Relaxed structures from a DFT study of the gas-phase ligand exchange SnCl4 + AlH3 → SnHCl3 + AlH2Cl

They can include metastable forms and fragments. Learned potentials proposed many of the starting structures.

A free molecule (4 Cl and 1 Sn atoms, singlet), relaxed in ωB97X-D3(BJ):
5
pbc="F F F"
Sn 0.001 0.001 0.001
Cl -0.218 2.265 0.057
Cl 1.907 -0.552 -1.112
Cl 0.099 -0.81 2.125
Cl -1.789 -0.905 -1.071

A free molecule (3 Cl, 1 H and 1 Sn atoms, singlet), relaxed in ωB97X-D3(BJ):
5
pbc="F F F"
Sn 0.023 -0.05 0.16
Cl 2.019 0.242 -0.919
Cl -1.179 -1.586 -1.037
Cl -1.108 1.936 0.039
H 0.245 -0.542 1.757

The products' complex (1 Al, 4 Cl, 3 H and 1 Sn atoms, singlet), relaxed in ωB97X-D3(BJ):
9
pbc="F F F"
Sn 0.578 -0.105 1.406
Cl 1.267 -0.46 -0.858
Cl -1.355 1.419 -0.18
Cl 2.217 -1.44 2.333
Cl 1.214 1.977 2.062
Al -0.875 0.034 -1.796
H -0.534 0.718 -3.17
H -1.619 -1.343 -1.598
H -0.893 -0.801 1.801
